Relaxed crystal structures

Cs4Mn3F13 (P4/mmm), relaxed in r2SCAN:
{"group": "P4/mmm", "cell": {"a": 3.948, "c": 22.632}, "sites": [["Cs", "2g", 0, 0, 0.1407], ["Cs", "2g", 0, 0, 0.4195], ["Mn", "1c", 0.5, 0.5, 0], ["Mn", "2h", 0.5, 0.5, 0.2816], ["F", "1d", 0.5, 0.5, 0.5], ["F", "2f", 0, 0.5, 0], ["F", "2h", 0.5, 0.5, 0.081], ["F", "2h", 0.5, 0.5, 0.2006], ["F", "2h", 0.5, 0.5, 0.3626], ["F", "4i", 0, 0.5, 0.2816]]}

Cs2Tl2Al3F13 (P4/mmm), relaxed in r2SCAN:
{"group": "P4/mmm", "cell": {"a": 3.672, "c": 22.643}, "sites": [["Al", "1a", 0, 0, 0], ["Al", "2g", 0, 0, 0.2902], ["Cs", "2h", 0.5, 0.5, 0.1451], ["Tl", "2h", 0.5, 0.5, 0.4277], ["F", "2f", 0, 0.5, 0], ["F", "4i", 0, 0.5, 0.2902], ["F", "2g", 0, 0, 0.0779], ["F", "2g", 0, 0, 0.2123], ["F", "2g", 0, 0, 0.3682], ["F", "1b", 0, 0, 0.5]]}

Cs2(AsF6)F (P4/nmm), relaxed in r2SCAN:
{"group": "P4/nmm", "origin": 2, "cell": {"a": 5.91, "c": 12.14}, "sites": [["Cs", "4f", 0.75, 0.25, 0.161], ["As", "2c", 0.25, 0.25, 0.3633], ["F", "2c", 0.25, 0.25, 0.9158], ["F", "2c", 0.25, 0.25, 0.2125], ["F", "2c", 0.25, 0.25, 0.5024], ["F", "8j", 0.4575, 0.4575, 0.3533]]}

Cs2Tl2Al3F13 (P4mm), relaxed in r2SCAN:
{"group": "P4mm", "cell": {"a": 3.669, "c": 22.753}, "sites": [["F", "1a", 0, 0, 0], ["Tl", "1b", 0.5, 0.5, 0.0741], ["F", "1a", 0, 0, 0.133], ["Al", "1a", 0, 0, 0.2107], ["F", "2c", 0.5, 0, 0.2108], ["F", "1a", 0, 0, 0.2882], ["Cs", "1b", 0.5, 0.5, 0.3553], ["F", "1a", 0, 0, 0.4222], ["Al", "1a", 0, 0, 0.4997], ["F", "2c", 0.5, 0, 0.4996], ["F", "1a", 0, 0, 0.5773], ["Tl", "1b", 0.5, 0.5, 0.6379], ["F", "1a", 0, 0, 0.6983], ["Al", "1a", 0, 0, 0.776], ["F", "2c", 0.5, 0, 0.776], ["F", "1a", 0, 0, 0.8535], ["Cs", "1b", 0.5, 0.5, 0.9204]]}
